Relaxed structures from a DFT study of one Sb atom on free-standing graphene with a single C vacancy whose 3 rim atoms are replaced by N

They can include metastable forms and reference structures, such as a clean host or a free molecule. Learned potentials proposed many of the starting structures, and made any amorphous part.

A slab (C68N3Sb), relaxed in r2SCAN+rVV10:
72
Lattice="14.7285 0 0 -7.3642 12.7552 0 0 0 14" pbc="T T F"
C 7.363 0.002 6.029
C 7.363 1.419 6.048
C 9.816 5.668 6.048
C -1.231 6.38 6.04
C 1.228 6.38 6.042
C 3.682 6.377 6.039
C 11.044 6.377 6.036
C -3.683 7.794 6.031
C -1.229 7.795 6.014
C 1.227 7.795 6.016
C 3.68 7.793 6.036
C -2.455 8.501 6.021
C -0.001 8.504 6.007
C 2.453 8.501 6.025
C -2.451 9.918 6.04
C -0.001 9.922 6.004
C 2.449 9.919 6.044
C -1.226 10.631 6.018
C 1.223 10.631 6.02
C -1.227 12.048 6.03
C 1.225 12.048 6.032
C 4.911 0.002 6.077
C 9.815 0.002 6.08
C 4.899 1.417 6.1
C 9.827 1.417 6.103
C 6.13 2.127 6.066
C 8.595 2.127 6.066
C 3.676 3.536 6.112
C 6.135 3.543 6.066
C 8.591 3.543 6.066
C 11.05 3.535 6.112
C 4.906 4.248 6.071
C 9.82 4.248 6.069
C -0.001 4.268 6.147
C 2.457 4.254 6.101
C 7.363 4.252 6.057
C 12.269 4.254 6.1
C -2.457 5.67 6.05
C -0.001 5.674 6.072
C 2.455 5.671 6.053
C 4.91 5.668 6.051
C 7.363 5.67 6.058
C 6.138 6.382 6.058
C 8.587 6.382 6.056
C 6.14 7.803 6.088
C 8.586 7.803 6.085
C 4.908 8.5 6.072
C 7.363 8.529 6.137
C 9.818 8.501 6.068
C -4.9 9.914 6.129
C 4.897 9.913 6.136
C -3.67 10.622 6.106
C 3.668 10.622 6.113
C -3.671 12.041 6.137
C 3.669 12.041 6.144
C 3.659 2.114 6.161
C 11.067 2.114 6.165
C -1.23 3.557 6.171
C 1.228 3.558 6.171
C 7.363 9.957 6.244
C 2.422 1.399 6.269
C 12.304 1.399 6.277
C -1.206 2.155 6.309
C 1.204 2.155 6.305
C -6.102 10.637 6.266
C 6.099 10.635 6.275
C -4.899 12.72 6.278
C 4.895 12.72 6.291
N 0 1.527 6.499
N -6.047 11.993 6.455
N 6.041 11.99 6.477
Sb 7.359 12.747 7.996

A slab (C68N3Sb), relaxed in r2SCAN+rVV10:
72
Lattice="14.7285 0 0 -7.3642 12.7552 0 0 0 14" pbc="T T F"
N 1.009 1.865 5.771
Sb 14.417 0.473 6.295
C 1.516 2.236 6.908
C 1.285 3.576 7.44
C 13.405 2.013 7.532
C 0.011 4.193 7.515
N -6.071 12.07 7.457
C 2.516 1.414 7.569
C -1.242 3.44 7.557
C -4.89 12.748 7.611
C -0.011 5.613 7.735
C -6.139 10.704 7.659
C 12.271 4.194 7.772
C 2.468 4.264 7.765
C -2.468 5.627 7.801
C -1.241 6.336 7.802
C 9.794 8.517 7.834
C -4.931 9.942 7.776
C 7.335 10.002 7.786
C -3.691 10.628 7.85
C 12.215 1.383 7.914
C 3.695 2.121 7.884
C 3.695 3.548 7.889
C 11.029 3.519 7.945
C 2.448 5.668 7.907
C 9.799 5.667 7.929
C 1.207 6.346 7.867
C 8.572 6.394 7.944
C 11.033 6.358 7.862
C -3.703 7.785 7.857
C -1.248 7.758 7.897
C 8.564 7.822 7.87
C -2.474 8.482 7.893
C 7.345 8.562 7.879
C -2.474 9.905 7.937
C 6.064 10.674 7.914
C -3.681 12.042 7.855
N 5.989 12.029 7.887
C 9.803 4.248 8.005
C 4.903 4.257 8.027
C 4.904 5.683 8.032
C 7.354 5.682 8.021
C 3.672 6.379 8.016
C 6.128 6.4 8.022
C 1.199 7.765 7.987
C 6.125 7.825 7.984
C -0.026 8.476 7.987
C 4.887 8.508 8.045
C -1.254 10.614 8.05
C 4.825 12.697 8.037
C -2.468 12.752 8.022
C 4.906 1.415 8.056
C 6.123 2.13 8.145
C 11.005 2.106 8.061
C 6.13 3.548 8.11
C 8.576 3.545 8.11
C 7.353 4.262 8.096
C 3.663 7.792 8.061
C 2.421 8.48 8.077
C -0.031 9.895 8.082
C 4.868 9.923 8.059
C -1.253 12.032 8.111
C 7.341 1.412 8.201
C 9.78 1.406 8.193
C 8.564 2.124 8.188
C 2.41 9.893 8.154
C 1.187 10.607 8.17
C 3.63 10.605 8.155
C 1.184 12.03 8.224
C 3.612 12.018 8.181
C -0.034 12.746 8.2
C 2.4 12.744 8.229
